Relaxed surfaces of MgS (P63mc)

Miller indices refer to the conventional cell with roughly a = 4.0 Å, c = 6.5 Å. A slab's termination, or an adsorbate's site, needn't be the most stable one. Unless it was free, the lattice is the bulk crystal's, which may come from another functional.

A (10-10) slab (8 Mg and 8 S atoms), relaxed in r2SCAN:
16
Lattice="4.0287 0 0 0 6.4551 0 0 0 25.9499" pbc="T T F"
S 2.014 2.514 7.051
Mg 2.014 0.266 7.617
Mg 0 3.161 8.204
S 0 5.652 8.369
S 0 2.405 10.6
Mg 0 6.411 10.724
Mg 2.014 3.157 11.763
S 2.014 5.62 11.849
S 2.014 2.392 14.101
Mg 2.014 6.384 14.186
Mg 0 3.184 15.226
S 0 5.633 15.35
S 0 2.425 17.581
Mg 0 6.389 17.746
Mg 2.014 3.493 18.333
S 2.014 5.742 18.899

A (11-20) slab (14 Mg and 14 S atoms), relaxed in r2SCAN:
28
Lattice="6.4551 0 0 0 6.978 0 0 0 26.4062" pbc="T T F"
S 5.698 2.236 7.068
S 2.47 4.741 7.068
Mg 3.414 2.623 7.51
Mg 0.187 4.355 7.51
Mg 6.405 1.152 9.105
Mg 3.177 5.826 9.105
S 2.421 1.185 9.181
S 5.649 5.792 9.181
Mg 3.188 2.332 11.21
S 5.65 2.314 11.168
Mg 6.416 4.646 11.21
S 2.423 4.664 11.168
S 2.409 1.16 13.203
Mg 6.405 1.169 13.203
Mg 3.177 5.809 13.203
S 5.636 5.818 13.203
Mg 3.188 2.332 15.196
S 5.65 2.314 15.238
Mg 6.416 4.646 15.196
S 2.423 4.664 15.238
S 2.421 1.185 17.225
S 5.649 5.792 17.225
Mg 6.405 1.152 17.301
Mg 3.177 5.826 17.301
Mg 3.414 2.623 18.896
Mg 0.187 4.355 18.896
S 5.698 2.236 19.338
S 2.47 4.741 19.338

A (21-30) slab (16 Mg and 16 S atoms), relaxed in r2SCAN:
32
Lattice="6.4551 0 0 0 10.659 0 0 0 23.9905" pbc="T T F"
S 2.469 8.423 7.053
S 5.69 5.967 7.542
Mg 0.202 8.116 7.587
Mg 3.405 6.431 7.89
S 2.461 1.577 8.364
Mg 3.135 9.965 8.8
Mg 0.193 1.37 8.864
S 5.629 9.854 8.938
S 2.408 5.318 9.789
Mg 6.393 5.299 9.75
Mg 3.157 2.995 10.169
S 5.625 3.022 10.26
S 2.403 9.142 11.065
Mg 6.391 9.108 11.185
Mg 3.17 6.85 11.531
S 5.632 6.816 11.558
S 2.405 2.32 12.432
Mg 6.398 2.287 12.46
Mg 3.163 0.028 12.805
S 5.631 10.653 12.925
S 2.397 6.114 13.731
Mg 6.385 6.141 13.822
Mg 3.166 3.837 14.24
S 5.635 3.818 14.202
Mg 3.421 7.766 15.127
S 2.402 9.941 15.052
Mg 6.363 9.83 15.19
S 5.689 7.559 15.627
Mg 0.178 2.705 16.101
Mg 3.43 1.02 16.404
S 2.463 3.17 16.448
S 5.696 0.713 16.938
